Relaxed surfaces of NiMn3Mg4O8 (R-3m)

Miller indices refer to the conventional cell with roughly a = 6.1 Å, c = 14.9 Å. A slab's termination, or an adsorbate's site, needn't be the most stable one. Unless it was free, the lattice is the bulk crystal's, which may come from another functional.

A (01-12) slab (16 Mg, 12 Mn, 4 Ni and 32 O atoms), relaxed in r2SCAN+U with the first 32 atoms held:
64
Lattice="6.056 0 0 0 6.0969 0 0 0 29.46" pbc="T T F"
O 1.536 1.457 11.549
Ni 3.018 3.02 11.508
Mn 6.039 3.02 11.508
O 1.536 4.583 11.467
O 4.513 4.586 11.458
Mg 0.004 6.069 11.508
Mg 3.026 6.069 11.508
O 4.513 1.454 11.557
O 0.002 0.024 13.648
O 3.032 0.026 13.61
Mn 4.557 4.52 13.644
Mg 1.514 1.486 13.653
Mg 4.542 1.478 13.661
O 0.004 2.938 13.703
O 3.03 2.94 13.666
Mn 1.529 4.54 13.67
O 1.485 1.51 15.757
O 4.564 1.506 15.765
Mg 3.032 2.992 15.806
Mg 6.054 2.992 15.806
O 4.564 4.477 15.847
Mn 3.011 6.04 15.806
Ni 6.046 6.04 15.806
O 1.485 4.474 15.855
Mn 1.529 1.444 17.942
O 0.004 3.046 17.908
O 3.03 3.044 17.946
Mn 4.557 1.464 17.968
Mg 1.514 4.498 17.959
Mg 4.542 4.506 17.951
O 0.002 5.96 17.964
O 3.032 5.958 18.002
O 4.565 1.548 7.177
O 1.487 1.553 7.164
Mg 0.001 3.052 7.25
O 1.493 4.538 7.237
O 4.565 4.537 7.234
Mn 3.019 6.084 7.156
Mg 3.032 3.053 7.271
Ni 6.05 6.078 7.302
Mn 1.533 1.495 9.339
O 0.004 3.103 9.319
Mn 4.548 1.517 9.367
O 3.028 3.104 9.364
Mg 1.52 4.556 9.358
Mg 4.536 4.565 9.352
O 0.004 6.009 9.383
O 3.032 6.014 9.388
O 1.537 1.4 20.129
O 4.511 1.397 20.139
Ni 3.018 2.973 20.102
Mn 6.038 2.973 20.111
O 1.536 4.528 20.077
O 4.513 4.532 20.071
Mg 0.003 6.004 20.105
Mg 3.026 6.004 20.109
Mg 1.518 1.437 22.181
Mg 4.534 1.428 22.189
O 3.03 2.905 22.215
O 0 6.058 22.206
O 0.003 2.892 22.322
Mn 1.528 4.493 22.286
Mn 4.546 4.478 22.266
O 3.027 6.064 22.253

A (10-14) slab (16 Mg, 12 Mn, 4 Ni and 32 O atoms), relaxed in r2SCAN+U:
64
Lattice="6.056 0 0 0 8.5968 0 0 0 26.5219" pbc="T T F"
Mn 5.751 7.129 6.923
O 1.127 8.363 7.151
O 4.426 0.031 7.288
Mg 4.325 1.906 7.432
Mg 2.745 8.058 8.074
O 5.868 2.352 8.565
O 2.989 2.586 8.581
Mg 6.05 0.289 8.728
O 5.955 6.274 8.723
Mn 5.988 4.334 8.792
O 2.976 6.349 8.873
Ni 2.991 4.473 8.955
O 1.458 0.038 10.096
Mn 1.574 2.177 10.127
O 4.645 0.058 10.228
Mg 1.447 6.516 10.182
Mg 4.501 6.559 10.186
Mn 4.49 2.218 10.277
O 1.448 4.376 10.291
O 4.5 4.412 10.344
Mn 2.988 0.06 11.646
Ni 6.039 0.087 11.733
O 2.99 6.483 11.69
O 6.034 6.517 11.656
O 6.045 2.246 11.792
O 2.993 2.283 11.8
Mg 2.992 4.39 11.808
Mg 6.028 4.373 11.801
Mg 1.487 2.245 13.248
O 1.501 4.344 13.243
O 1.466 0.145 13.272
O 4.529 0.136 13.285
Mg 4.515 2.235 13.281
O 4.494 4.335 13.257
Mn 1.5 6.545 13.262
Mn 4.528 6.531 13.266
Mg 3 0.107 14.727
Mg 6.021 0.09 14.72
O 3.017 2.233 14.736
O 6.021 2.197 14.728
Ni 3.011 4.393 14.795
O 6.019 6.594 14.838
Mn 6.016 4.42 14.883
O 3.006 6.56 14.872
O 1.472 0.068 16.184
O 4.476 0.104 16.237
Mn 1.462 2.262 16.251
O 1.617 4.422 16.3
Mg 1.473 6.518 16.342
Mg 4.475 6.56 16.346
Mn 4.602 2.303 16.401
O 4.485 4.442 16.431
Ni 6.019 0.008 17.573
Mn 2.96 0.146 17.736
O 6.004 6.728 17.655
Mg 3.022 4.191 17.801
O 2.927 6.803 17.806
O 6.017 1.894 17.947
O 2.84 2.128 17.964
Mg 5.773 5.02 18.455
Mg 1.297 2.574 19.097
O 1.399 4.45 19.24
O 4.156 4.713 19.377
Mn 2.724 5.948 19.605

A (12-32) slab (24 Mg, 18 Mn, 6 Ni and 48 O atoms), relaxed in r2SCAN+U with the first 32 atoms held:
96
Lattice="8.5934 0 0 4.2278 9.6284 0 0 0 24.9312" pbc="T T F"
Mg 2.173 0.945 11.018
Mn 6.481 0.95 11.008
O 8.667 0.896 11.004
O 4.277 0.986 11.027
O 6.446 5.702 11.038
Ni 4.293 5.761 11.012
Mg 8.58 5.757 11.021
O 10.722 5.825 10.996
O 4.227 7.71 11.942
O 2.207 2.803 12.002
Mg 4.313 2.863 11.979
O 6.408 2.929 11.958
Mn 8.589 2.854 11.975
Mn 6.42 7.685 11.999
O 8.618 7.652 12.017
Mg 10.718 7.686 11.977
O 2.177 0.043 12.914
O 4.35 4.743 12.922
Mn 2.164 4.796 12.926
Mg 6.45 4.791 12.936
O 8.554 4.833 12.945
Mg 4.263 9.604 12.939
Ni 8.569 9.608 12.93
O 10.723 9.549 12.956
Mg 2.173 1.905 13.895
O 4.276 1.928 13.86
Mn 6.469 1.903 13.918
O 8.667 1.87 13.935
O 6.484 6.65 13.92
Mn 4.272 6.701 13.893
Mg 8.59 6.709 13.897
O 10.684 6.776 13.877
Mn 2.133 3.008 7.204
O 4.313 2.962 7.231
O 8.589 2.973 7.245
O 10.699 7.832 7.243
O 6.411 7.891 7.208
Mg 6.474 3.019 7.317
Mg 4.264 7.898 7.322
Ni 8.55 7.883 7.357
O 4.254 0.007 8.204
O 6.494 4.744 8.205
Mg 8.589 4.725 8.23
Mn 4.256 4.766 8.169
O 10.667 4.817 8.178
O 4.307 9.617 8.245
Mg 6.388 9.585 8.246
Mn 10.703 9.613 8.194
O 2.178 1.849 9.04
Mg 4.293 1.895 8.996
O 6.437 1.941 9.013
Ni 8.625 1.894 9.019
O 4.216 6.741 9.02
Mn 6.433 6.704 8.958
O 8.63 6.654 8.996
Mg 10.713 6.713 8.985
Mn 2.15 3.841 10.112
O 4.346 3.82 10.113
Mg 6.436 3.858 10.089
O 8.537 3.868 10.071
Mn 8.542 8.642 10.102
O 10.753 8.586 10.097
Mg 4.263 8.651 10.094
O 6.356 8.698 10.09
O 2.179 3.785 14.826
Mg 4.314 3.806 14.811
Ni 8.614 3.829 14.814
O 6.451 3.891 14.824
O 8.631 8.617 14.795
Mg 10.718 8.628 14.812
O 4.225 8.707 14.818
Mn 6.447 8.652 14.801
Mg 8.649 0.947 15.92
O 2.131 1.005 15.911
O 4.358 5.756 15.939
Mg 6.452 5.765 15.92
O 8.54 5.802 15.87
Mn 4.31 0.938 15.965
O 6.543 0.909 15.955
Mn 10.737 5.76 15.962
O 8.678 2.866 16.64
Ni 4.297 7.731 16.633
Mg 2.163 2.912 16.658
O 4.268 2.921 16.666
Mn 6.502 2.891 16.734
O 6.446 7.651 16.7
Mg 8.58 7.709 16.652
O 10.726 7.713 16.666
Mg 4.312 4.618 17.616
Mg 10.754 9.387 17.617
Mn 8.615 4.617 17.696
O 6.45 4.666 17.716
O 4.278 9.419 17.674
Mn 6.423 9.407 17.732
O 8.594 9.369 17.743
O 2.173 4.586 17.753

A (11-26) slab (24 Mg, 18 Mn, 6 Ni and 48 O atoms), relaxed in r2SCAN+U with the first 32 atoms held:
96
Lattice="8.5934 0 0 4.2855 9.5928 0 0 0 25.0414" pbc="T T F"
O 6.494 3.835 11.01
O 8.603 8.641 11.048
O 2.218 3.795 11.134
Mg 4.352 3.814 11.08
Ni 8.658 3.81 11.071
O 4.399 8.569 11.107
Mg 6.498 8.609 11.076
Mn 10.806 8.604 11.066
Mg 2.213 1.894 12.035
O 4.316 1.88 11.995
Mg 4.362 6.686 12.044
O 6.456 6.71 11.979
Mn 8.638 6.678 12.049
Mn 6.509 1.911 12.05
O 8.707 1.905 12.087
O 10.849 6.669 12.106
O 6.503 9.585 12.936
O 8.716 4.726 13.032
Mg 2.222 4.766 13.001
O 4.326 4.798 12.974
Mn 6.53 4.761 12.991
Mg 4.361 9.564 13.005
Ni 8.667 9.56 12.996
O 10.821 9.545 13.059
O 2.18 2.867 13.904
O 4.325 7.63 13.92
Mn 4.361 2.835 13.974
O 6.573 2.826 14.031
Mg 8.679 2.843 13.969
Mg 10.816 7.643 13.96
Mn 6.518 7.661 13.975
O 8.716 7.655 14.013
O 2.184 1.731 7.215
O 6.478 1.748 7.307
O 4.322 6.598 7.276
Mn 6.496 6.566 7.251
O 8.63 6.578 7.304
Ni 4.402 1.72 7.412
Mg 8.59 1.692 7.358
Mg 10.765 6.546 7.354
Mn 4.328 4.775 8.216
O 10.711 4.805 8.205
O 4.263 9.538 8.237
Mn 6.482 9.576 8.215
Mg 6.481 0.034 8.306
O 6.525 4.792 8.28
Mg 8.612 4.843 8.303
O 8.682 9.586 8.311
Mn 2.194 2.857 8.996
Mg 6.5 2.891 9.041
O 8.585 2.91 9.007
Mg 8.625 7.685 9.04
O 10.764 7.707 8.991
O 4.401 2.843 9.117
O 6.497 7.649 9.149
Ni 4.344 7.651 9.07
O 6.447 0.977 10.107
Mg 6.482 5.736 10.129
O 8.59 5.72 10.126
O 2.248 0.917 10.19
Mg 4.343 0.924 10.164
Mn 8.648 0.927 10.158
O 4.387 5.728 10.17
Mn 10.79 5.738 10.163
Mn 2.25 0.929 14.867
O 4.436 0.854 14.903
Mg 6.538 0.914 14.895
O 8.641 0.938 14.857
Ni 4.379 5.732 14.875
O 6.539 5.683 14.932
Mg 8.691 5.718 14.894
O 10.827 5.74 14.853
O 8.635 3.775 15.908
O 10.775 8.604 15.918
Mn 2.232 3.827 16.04
O 4.448 3.757 16.049
Mg 6.548 3.77 15.991
Mn 4.37 8.583 16.037
Mg 8.687 8.568 16.019
O 6.588 8.54 16.113
Mg 4.419 1.821 16.72
O 6.54 1.878 16.72
Ni 8.673 1.855 16.713
O 4.461 6.62 16.742
Mg 6.559 6.6 16.734
O 8.647 6.638 16.727
O 2.268 1.877 16.79
Mn 10.845 6.677 16.815
Mg 2.262 0.181 17.705
Mg 4.441 4.929 17.686
O 4.404 0.143 17.766
O 0.113 0.201 17.812
Mn 6.548 0.164 17.807
O 6.542 4.895 17.771
Mn 8.663 4.876 17.792
O 2.272 4.933 17.869
